Relaxed surfaces of HfW2O6 (P21/c)

Miller indices refer to the conventional cell with roughly a = 7.6 Å, b = 4.9 Å, c = 5.7 Å, beta = 98.6°. A slab's termination, or an adsorbate's site, needn't be the most stable one. Unless it was free, the lattice is the bulk crystal's, which may come from another functional.

A (11-1) slab (8 Hf, 48 O and 16 W atoms), relaxed in r2SCAN:
72
Lattice="7.5196 0 0 -4.0122 8.0524 0 0 0 28.5028" pbc="T T F"
O -1.405 5.393 7.461
O 5.095 2.859 7.684
O -0.454 8.003 7.693
Hf 4.328 1.418 8.746
O 6.271 0.459 8.845
O 2.356 2.359 8.925
W -1.05 6.61 8.92
W -1.86 4.248 8.953
O -2.886 7.453 8.973
O 0.008 3.419 9.069
O 3.786 4.82 9.1
O 0.845 5.982 9.073
W 2.78 6.547 9.159
Hf 0.532 1.395 9.308
W 1.839 4.277 9.353
O 5.036 2.745 10.336
O -0.409 8.049 10.366
O -1.407 5.454 10.561
O 2.897 6.725 11.009
O 0.457 1.399 11.232
O 1.9 4.226 11.216
Hf 4.926 2.761 12.341
W -0.378 7.952 12.314
O 5.531 0.738 12.412
O 3.022 1.9 12.42
W -1.296 5.661 12.47
O 0.637 6.233 12.496
O -2.315 7.383 12.465
O -0.705 3.66 12.583
O 4.333 4.783 12.58
W 2.503 5.642 12.648
W 3.335 7.951 12.581
Hf 1.163 2.762 12.773
O 0.436 1.292 13.959
O 1.861 4.215 13.978
O 2.964 6.849 14.18
O 3.718 0.066 14.322
O 4.82 2.7 14.525
O -1.274 5.623 14.544
Hf -2.001 4.153 15.73
W 4.179 1.274 15.855
O 2.349 2.132 15.923
O -0.133 3.256 15.92
W -0.666 7.017 15.922
O 6.045 0.683 16.006
W 0.458 1.254 16.032
O -2.535 7.584 16.038
O 3.66 5.015 16.083
O 1.151 6.177 16.091
Hf 1.756 4.155 16.162
W 3.047 7.016 16.188
O 4.782 2.689 17.287
O -1.295 5.516 17.27
O 3.784 0.19 17.494
O 0.569 1.462 17.942
O 3.079 6.919 18.137
O 1.645 4.171 18.167
W 4.843 2.639 19.15
Hf -1.37 5.521 19.195
W 3.902 0.368 19.344
O 5.837 0.934 19.43
O 2.896 2.096 19.403
O -0.846 3.496 19.433
O -1.964 7.515 19.53
W 0.213 0.305 19.582
W 1.022 2.668 19.55
O 4.326 4.557 19.578
O 0.411 6.456 19.658
Hf 2.354 5.498 19.757
O 1.587 4.056 20.818
O 3.123 6.965 20.81
O 0.568 1.523 21.041

A (011) slab (8 Hf, 48 O and 16 W atoms), relaxed in r2SCAN:
72
Lattice="7.5196 0 0 -0.8368 7.5074 0 0 0 29.813" pbc="T T F"
O -0.675 6.168 7.629
O 0.748 4.047 7.954
O 4.389 5.085 8.182
W 2.432 4.483 8.253
W 6.254 4.523 8.255
O 2.268 6.395 8.433
O 1.878 1.27 8.894
O 6.015 2.839 8.983
Hf 0.327 7.019 9.2
Hf 4.142 6.742 9.494
O 6.762 0.196 9.703
O 2.993 3.478 9.723
O -0.418 4.977 9.991
O 4.344 1.043 10.305
W 2.496 1.804 10.678
W 6.211 1.887 10.725
O 0.623 2.383 10.952
O 3.98 5.828 11.187
O 1.022 7.396 11.161
O 5.21 3.415 11.496
W 3.332 3.886 11.727
W -0.367 3.962 11.67
O 1.532 4.699 12.044
O 6.225 0.865 12.476
O 2.949 2.172 12.63
O 6.547 5.707 12.616
Hf 0.917 6.468 13.016
Hf 4.688 6.461 13.136
O -0.268 3.198 13.482
O 2.793 7.204 13.536
O 3.932 4.537 13.597
O 1.158 0.702 14.053
W 6.855 1.482 14.39
W 3.046 1.465 14.465
O 4.983 2.006 14.646
O 0.815 5.454 14.871
O 5.362 7.084 14.942
O 2.031 3.023 15.167
W 3.968 3.565 15.348
W 0.159 3.548 15.423
O 5.856 4.328 15.761
O 3.082 0.493 16.216
O 7.282 1.831 16.331
O 3.384 5.333 16.277
Hf 1.489 6.076 16.677
Hf 5.26 6.069 16.797
O 4.064 2.858 17.183
O -0.37 6.83 17.197
O 0.789 4.165 17.337
O 5.482 0.331 17.769
W 3.682 1.144 18.086
W 7.381 1.067 18.143
O 1.804 1.615 18.317
O 2.197 6.709 18.626
O 5.155 5.141 18.653
O 6.391 2.647 18.861
W 0.803 3.142 19.088
W 4.517 3.226 19.135
O 2.67 3.986 19.508
O 7.432 0.052 19.822
O 4.021 1.551 20.09
O 0.252 4.834 20.11
Hf 2.035 5.795 20.319
Hf 5.85 5.518 20.613
O 0.999 2.191 20.83
O 5.136 3.76 20.919
O 3.909 6.142 21.38
W 0.759 0.506 21.558
W 4.582 0.547 21.56
O 1.788 7.452 21.631
O 6.266 0.983 21.859
O -0.668 6.369 22.184

A (100) slab (4 Hf, 24 O and 8 W atoms), relaxed in r2SCAN with the first 12 atoms held:
36
Lattice="4.8865 0 0 0 5.7155 0 0 0 28.895" pbc="T T F"
O 3.779 0.212 12.577
O 3.55 3.07 12.577
W 0.04 1.779 13.13
W 2.403 4.637 13.13
O 1.429 0.572 13.922
O 1.014 3.43 13.922
O 3.982 1.814 14.973
O 3.348 4.671 14.973
Hf 2.443 0.656 15.776
Hf 0 3.513 15.776
O 1.538 2.356 16.579
O 0.905 5.213 16.579
O 3.452 0.141 7.564
O 3.878 2.999 7.564
Hf 2.614 1.697 8.383
Hf 4.716 4.555 8.383
O 0.922 0.625 9.107
O 1.521 3.483 9.107
O 3.464 1.842 10.195
O 3.866 4.7 10.195
W 4.882 0.629 10.945
W 2.448 3.487 10.945
O 1.112 2.201 11.511
O 1.331 5.058 11.511
O 3.469 0.76 17.63
O 3.861 3.618 17.63
W 2.506 2.384 18.416
W 4.824 5.241 18.416
O 1.113 1.105 18.951
O 1.33 3.962 18.951
O 3.56 2 20.108
O 3.77 4.858 20.108
W 0.156 0.647 20.565
W 2.287 3.504 20.565
O 1.125 2.254 21.316
O 1.318 5.112 21.316

A (010) slab (6 Hf, 36 O and 12 W atoms), relaxed in r2SCAN:
54
Lattice="5.7155 0 0 -1.101 7.4732 0 0 0 29.4306" pbc="T T F"
O 2.582 3.693 7.25
O 0.247 1.758 7.564
O 3.048 6.524 7.659
W 1.637 2.632 8.5
Hf 5.528 0.147 8.665
W 2.84 4.944 8.672
O 1.625 0.781 9.498
O 4.56 5.605 9.504
O 3.301 3.226 9.615
O 0.462 3.189 9.963
O 1.657 5.647 9.991
O 4.433 0.828 10.117
W -0.003 4.831 10.995
Hf 2.709 0.076 11.134
W 4.535 2.695 11.063
O -0.046 6.691 11.928
O 2.884 1.908 12.035
O 4.105 4.313 12.123
O 1.25 4.322 12.393
O 0.017 1.877 12.466
O 2.833 6.719 12.574
Hf 5.626 0.033 13.512
W 1.655 2.694 13.465
W 2.829 4.855 13.518
O 1.638 0.821 14.375
O 4.48 5.655 14.496
O 3.245 3.226 14.593
O 0.388 3.226 14.837
O 1.622 5.655 14.935
O 4.495 0.821 15.055
Hf 2.768 0.033 15.919
W -0.029 4.855 15.912
W 4.513 2.694 15.966
O -0.024 6.719 16.856
O 2.875 1.877 16.964
O 4.108 4.322 17.038
O 1.247 4.313 17.308
O 0.026 1.908 17.395
O 2.811 6.691 17.502
Hf 5.567 0.076 18.297
W 1.678 2.695 18.368
W 2.855 4.831 18.436
O 1.576 0.828 19.314
O 4.515 5.647 19.44
O 3.32 3.189 19.468
O 0.443 3.226 19.815
O 4.483 0.781 19.933
O 1.702 5.605 19.927
Hf 2.67 0.147 20.766
W -0.017 4.944 20.759
W 4.495 2.632 20.931
O 0.19 6.524 21.772
O 3.104 1.758 21.866
O -0.276 3.693 22.18
